Relaxed structures from a DFT study of the Σ17 (334)[1-10] symmetric tilt grain boundary in bcc Nb

They can include metastable forms and reference structures, such as a clean host or a free molecule. Learned potentials proposed many of the starting structures, and made any amorphous part.

One form of the boundary (Nb48), relaxed in r2SCAN:
{"group": "Cmc2_1", "cell": {"a": 4.672, "b": 13.62, "c": 27.335}, "sites": [["Nb", "4a", 0, 0.0294, 0.7685], ["Nb", "4a", 0, 0.0427, 0.8715], ["Nb", "4a", 0, 0.0676, 0.9749], ["Nb", "4a", 0, 0.0831, 0.6658], ["Nb", "4a", 0, 0.0951, 0.0763], ["Nb", "4a", 0, 0.1131, 0.5607], ["Nb", "4a", 0, 0.1184, 0.1706], ["Nb", "4a", 0, 0.1402, 0.4566], ["Nb", "4a", 0, 0.168, 0.3555], ["Nb", "4a", 0, 0.1706, 0.2586], ["Nb", "4a", 0, 0.2231, 0.7811], ["Nb", "4a", 0, 0.2426, 0.8929], ["Nb", "4a", 0, 0.2716, 0.9973], ["Nb", "4a", 0, 0.2796, 0.6453], ["Nb", "4a", 0, 0.302, 0.1025], ["Nb", "4a", 0, 0.3142, 0.5383], ["Nb", "4a", 0, 0.3417, 0.2105], ["Nb", "4a", 0, 0.3442, 0.4336], ["Nb", "4a", 0, 0.3692, 0.3234], ["Nb", "4a", 0, 0.4236, 0.8184], ["Nb", "4a", 0, 0.4509, 0.9161], ["Nb", "4a", 0, 0.4518, 0.7212], ["Nb", "4a", 0, 0.4769, 0.0175], ["Nb", "4a", 0, 0.4964, 0.6214]]}

One form of the boundary (Nb96), relaxed in r2SCAN:
96
Lattice="4.6718 0 0 0 13.6204 0 0 0 27.4211" pbc="T T T"
Nb 1.168 6.015 0.053
Nb 3.504 12.988 0.142
Nb 1.168 8.827 0.636
Nb 3.504 2.092 0.766
Nb 1.168 11.716 1.131
Nb 3.504 4.857 1.223
Nb 3.504 7.614 1.738
Nb 1.168 0.925 1.915
Nb 3.504 10.43 2.278
Nb 1.168 3.655 2.457
Nb 1.168 6.479 2.895
Nb 3.504 13.39 3.052
Nb 1.168 9.181 3.449
Nb 3.504 2.499 3.651
Nb 1.168 11.974 3.696
Nb 3.504 5.31 4.034
Nb 3.504 8.085 4.652
Nb 1.168 1.343 4.828
Nb 3.504 10.897 5.01
Nb 1.168 4.15 5.212
Nb 1.168 7.012 5.878
Nb 1.168 12.51 6.12
Nb 1.168 9.715 6.304
Nb 3.504 2.987 6.483
Nb 3.504 0.309 6.74
Nb 3.504 5.762 6.659
Nb 3.504 11.139 7.67
Nb 3.504 8.371 7.799
Nb 1.168 4.337 7.865
Nb 1.168 1.492 7.954
Nb 1.168 12.349 8.741
Nb 3.504 5.426 9.11
Nb 1.168 9.549 9.164
Nb 3.504 2.586 9.282
Nb 1.168 6.842 9.754
Nb 3.504 13.521 9.817
Nb 3.504 10.726 10.38
Nb 1.168 3.864 10.504
Nb 3.504 7.994 10.865
Nb 1.168 1.044 10.982
Nb 1.168 11.931 11.567
Nb 3.504 5.145 11.652
Nb 1.168 9.161 12.026
Nb 3.504 2.239 12.102
Nb 1.168 6.424 12.648
Nb 3.504 13.091 12.729
Nb 1.168 3.511 13.223
Nb 3.504 10.349 13.249
Nb 3.504 7.606 13.764
Nb 1.168 0.632 13.853
Nb 3.504 4.794 14.347
Nb 1.168 11.528 14.477
Nb 3.504 1.904 14.841
Nb 1.168 8.764 14.934
Nb 1.168 6.007 15.448
Nb 3.504 12.695 15.625
Nb 1.168 3.19 15.989
Nb 3.504 9.965 16.168
Nb 3.504 7.141 16.606
Nb 1.168 0.23 16.763
Nb 3.504 4.439 17.16
Nb 3.504 1.647 17.406
Nb 1.168 11.122 17.361
Nb 1.168 8.311 17.744
Nb 1.168 5.535 18.363
Nb 3.504 12.278 18.538
Nb 1.168 2.723 18.72
Nb 3.504 9.47 18.922
Nb 3.504 6.608 19.588
Nb 3.504 1.11 19.83
Nb 3.504 3.905 20.015
Nb 1.168 10.634 20.194
Nb 1.168 7.858 20.369
Nb 1.168 13.311 20.45
Nb 1.168 2.482 21.38
Nb 1.168 5.25 21.509
Nb 3.504 9.284 21.575
Nb 3.504 12.129 21.664
Nb 3.504 1.271 22.451
Nb 1.168 8.194 22.82
Nb 3.504 4.071 22.875
Nb 1.168 11.034 22.993
Nb 1.168 0.1 23.528
Nb 3.504 6.778 23.464
Nb 1.168 2.894 24.09
Nb 3.504 9.757 24.215
Nb 1.168 5.626 24.576
Nb 3.504 12.576 24.692
Nb 3.504 1.69 25.277
Nb 1.168 8.475 25.362
Nb 3.504 4.459 25.737
Nb 1.168 11.381 25.812
Nb 1.168 0.529 26.44
Nb 3.504 7.197 26.358
Nb 3.504 10.109 26.933
Nb 1.168 3.271 26.96

One form of the boundary (Nb94), relaxed in r2SCAN:
94
Lattice="4.6718 0 0 0 13.6204 0 0 0 26.8193" pbc="T T T"
Nb 3.504 0.219 0.188
Nb 1.168 9.753 0.584
Nb 3.504 3.074 0.724
Nb 3.504 5.878 1.144
Nb 1.168 12.613 1.23
Nb 3.504 8.554 1.742
Nb 1.168 1.832 1.891
Nb 3.504 11.375 2.219
Nb 1.168 4.701 2.321
Nb 1.168 7.388 2.917
Nb 3.504 0.623 2.996
Nb 1.168 10.142 3.415
Nb 3.504 3.466 3.48
Nb 3.504 6.276 4.091
Nb 1.168 13.074 4.133
Nb 3.504 8.894 4.648
Nb 1.168 2.287 4.657
Nb 3.504 11.674 4.809
Nb 1.168 5.17 5.248
Nb 3.504 1.132 5.817
Nb 1.168 7.819 5.881
Nb 3.504 3.932 6.14
Nb 1.168 10.623 6.143
Nb 3.504 6.778 7.159
Nb 3.504 12.354 7.214
Nb 1.168 2.933 7.348
Nb 3.504 9.491 7.409
Nb 1.168 0.252 7.733
Nb 3.504 4.351 8.617
Nb 1.168 11.214 8.744
Nb 3.504 1.544 8.84
Nb 1.168 8.481 8.782
Nb 1.168 5.822 9.141
Nb 3.504 12.553 9.809
Nb 1.168 2.904 10.07
Nb 3.504 9.77 10.218
Nb 3.504 7.019 10.328
Nb 1.168 0.147 10.771
Nb 3.504 4.221 11.2
Nb 1.168 10.949 11.432
Nb 1.168 8.124 11.672
Nb 3.504 1.388 11.812
Nb 1.168 5.457 12.218
Nb 3.504 12.173 12.54
Nb 1.168 2.646 12.869
Nb 3.504 9.311 12.938
Nb 3.504 6.604 13.379
Nb 1.168 13.402 13.597
Nb 3.504 3.867 13.993
Nb 1.168 10.546 14.134
Nb 3.504 1.007 14.639
Nb 1.168 7.742 14.553
Nb 1.168 5.067 15.152
Nb 3.504 11.789 15.301
Nb 1.168 2.245 15.629
Nb 3.504 8.919 15.73
Nb 3.504 6.233 16.326
Nb 1.168 12.997 16.406
Nb 3.504 3.478 16.825
Nb 1.168 10.154 16.889
Nb 3.504 0.546 17.542
Nb 1.168 7.344 17.5
Nb 1.168 4.727 18.057
Nb 3.504 11.333 18.066
Nb 1.168 1.947 18.218
Nb 3.504 8.451 18.658
Nb 1.168 12.488 19.227
Nb 3.504 5.802 19.291
Nb 1.168 9.688 19.549
Nb 3.504 2.997 19.552
Nb 1.168 1.266 20.623
Nb 1.168 6.842 20.568
Nb 1.168 4.129 20.819
Nb 3.504 10.687 20.757
Nb 3.504 13.368 21.143
Nb 1.168 9.269 22.026
Nb 3.504 2.406 22.154
Nb 3.504 5.139 22.192
Nb 1.168 12.077 22.249
Nb 3.504 7.798 22.551
Nb 1.168 1.068 23.218
Nb 3.504 10.717 23.479
Nb 1.168 3.85 23.627
Nb 1.168 6.601 23.738
Nb 3.504 13.473 24.181
Nb 1.168 9.4 24.61
Nb 3.504 2.671 24.842
Nb 3.504 5.496 25.082
Nb 1.168 12.232 25.222
Nb 3.504 8.163 25.628
Nb 1.168 1.448 25.949
Nb 1.168 4.309 26.347
Nb 3.504 10.975 26.279
Nb 1.168 7.017 26.788

One form of the boundary (Nb46), relaxed in r2SCAN:
{"group": "Cmc2_1", "cell": {"a": 4.672, "b": 13.62, "c": 26.225}, "sites": [["Nb", "4a", 0, 0.0256, 0.8775], ["Nb", "4a", 0, 0.0533, 0.7761], ["Nb", "4a", 0, 0.0548, 0.9789], ["Nb", "4a", 0, 0.0838, 0.0838], ["Nb", "4a", 0, 0.0978, 0.6722], ["Nb", "4a", 0, 0.1184, 0.1962], ["Nb", "4a", 0, 0.1262, 0.565], ["Nb", "4a", 0, 0.1548, 0.4557], ["Nb", "4a", 0, 0.1749, 0.3386], ["Nb", "4a", 0, 0.2329, 0.8824], ["Nb", "4a", 0, 0.2587, 0.9978], ["Nb", "4a", 0, 0.2602, 0.7647], ["Nb", "4a", 0, 0.2852, 0.1088], ["Nb", "4a", 0, 0.2996, 0.652], ["Nb", "4a", 0, 0.3153, 0.2184], ["Nb", "4a", 0, 0.328, 0.5403], ["Nb", "4a", 0, 0.3543, 0.4324], ["Nb", "4a", 0, 0.3688, 0.3255], ["Nb", "4a", 0, 0.4313, 0.8152], ["Nb", "4a", 0, 0.4345, 0.9164], ["Nb", "4a", 0, 0.4636, 0.0218], ["Nb", "4a", 0, 0.4826, 0.7234], ["Nb", "4a", 0, 0.4939, 0.1251]]}

One form of the boundary (Nb92), relaxed in r2SCAN:
92
Lattice="4.6718 0 0 0 13.6204 0 0 0 26.2907" pbc="T T T"
Nb 0 3.06 0.068
Nb 2.336 12.567 0.084
Nb 0 5.783 1.046
Nb 2.336 1.753 1.103
Nb 0 8.593 1.16
Nb 0 11.335 1.31
Nb 2.336 4.519 2.07
Nb 0 0.458 2.178
Nb 2.336 7.441 2.439
Nb 2.336 10.251 2.711
Nb 0 3.214 2.978
Nb 2.336 12.901 3.247
Nb 0 6.179 3.645
Nb 2.336 1.979 4.012
Nb 0 9.104 3.956
Nb 0 11.801 4.454
Nb 2.336 4.857 4.722
Nb 0 0.837 5.12
Nb 2.336 7.836 5.091
Nb 2.336 10.676 5.643
Nb 0 3.571 5.77
Nb 0 6.507 6.258
Nb 2.336 13.36 6.312
Nb 0 9.463 6.758
Nb 2.336 2.4 6.927
Nb 2.336 5.204 7.413
Nb 0 12.221 7.446
Nb 2.336 8.153 7.717
Nb 0 1.336 8.146
Nb 2.336 11.036 8.549
Nb 0 3.983 8.618
Nb 0 6.857 8.915
Nb 2.336 0.23 9.382
Nb 0 9.828 9.628
Nb 2.336 2.913 9.903
Nb 2.336 5.6 10.151
Nb 2.336 8.416 10.242
Nb 0 12.581 10.171
Nb 0 1.901 11.231
Nb 0 4.557 11.444
Nb 2.336 11.566 11.352
Nb 0 7.387 11.581
Nb 2.336 9.127 12.615
Nb 0 13.196 12.641
Nb 2.336 3.669 12.896
Nb 2.336 6.316 12.851
Nb 2.336 1.053 13.229
Nb 0 10.56 13.214
Nb 0 7.838 14.191
Nb 2.336 11.867 14.248
Nb 0 5.028 14.306
Nb 0 2.285 14.456
Nb 2.336 9.102 15.216
Nb 0 13.162 15.323
Nb 2.336 6.18 15.585
Nb 2.336 3.369 15.857
Nb 0 10.406 16.123
Nb 2.336 0.719 16.393
Nb 0 7.441 16.791
Nb 0 4.517 17.101
Nb 2.336 11.642 17.157
Nb 0 1.819 17.599
Nb 2.336 8.764 17.867
Nb 2.336 5.784 18.236
Nb 0 12.784 18.265
Nb 2.336 2.944 18.788
Nb 0 10.05 18.915
Nb 0 7.113 19.403
Nb 2.336 0.26 19.457
Nb 0 4.157 19.903
Nb 2.336 11.22 20.072
Nb 0 1.399 20.591
Nb 2.336 8.417 20.558
Nb 2.336 5.467 20.862
Nb 0 12.285 21.291
Nb 2.336 2.585 21.694
Nb 0 9.637 21.764
Nb 0 6.764 22.06
Nb 2.336 13.39 22.527
Nb 0 3.792 22.773
Nb 2.336 10.707 23.049
Nb 0 1.039 23.316
Nb 2.336 8.02 23.296
Nb 2.336 5.204 23.387
Nb 0 11.719 24.376
Nb 2.336 2.055 24.497
Nb 0 9.063 24.589
Nb 0 6.233 24.726
Nb 0 0.424 25.786
Nb 2.336 4.493 25.76
Nb 2.336 7.305 25.996
Nb 2.336 9.952 26.041

The cleaved cell (Nb46), relaxed in r2SCAN:
46
Lattice="4.6718 0 0 2.3359 6.8102 0 0 0 39.2255" pbc="T T F"
Nb 2.335 1.093 7.169
Nb 4.671 5.216 7.593
Nb 4.671 2.389 8.042
Nb 2.335 6.493 8.572
Nb 2.335 3.606 9.016
Nb 2.335 0.814 9.748
Nb 4.671 4.86 10.218
Nb 4.671 2.085 10.82
Nb 2.335 6.045 11.382
Nb 2.335 3.267 11.935
Nb 2.335 0.479 12.516
Nb 4.671 4.481 13.029
Nb 4.671 1.725 13.657
Nb 2.335 5.673 14.171
Nb 2.335 2.928 14.799
Nb 2.335 0.085 15.243
Nb 4.671 4.087 15.954
Nb 4.671 1.341 16.489
Nb 2.335 5.21 17.1
Nb 2.335 2.527 17.686
Nb 4.671 6.584 17.811
Nb 4.671 3.549 18.903
Nb 4.671 0.737 19.196
Nb 4.671 5.884 20.224
Nb 2.335 1.801 20.496
Nb 2.335 4.441 20.836
Nb 4.671 0.361 21.86
Nb 4.671 3.191 21.998
Nb 4.671 5.944 22.866
Nb 2.335 2 23.292
Nb 2.335 4.724 23.893
Nb 4.671 0.771 24.534
Nb 4.671 3.56 25.018
Nb 4.671 6.348 25.638
Nb 2.335 2.359 26.139
Nb 2.335 5.129 26.764
Nb 4.671 1.131 27.278
Nb 4.671 3.904 27.871
Nb 4.671 6.761 28.421
Nb 2.335 2.733 29.009
Nb 2.335 5.492 29.501
Nb 4.671 1.489 30.197
Nb 4.671 4.351 30.671
Nb 2.335 0.286 31.185
Nb 2.335 3.105 31.662
Nb 2.335 5.793 32.057
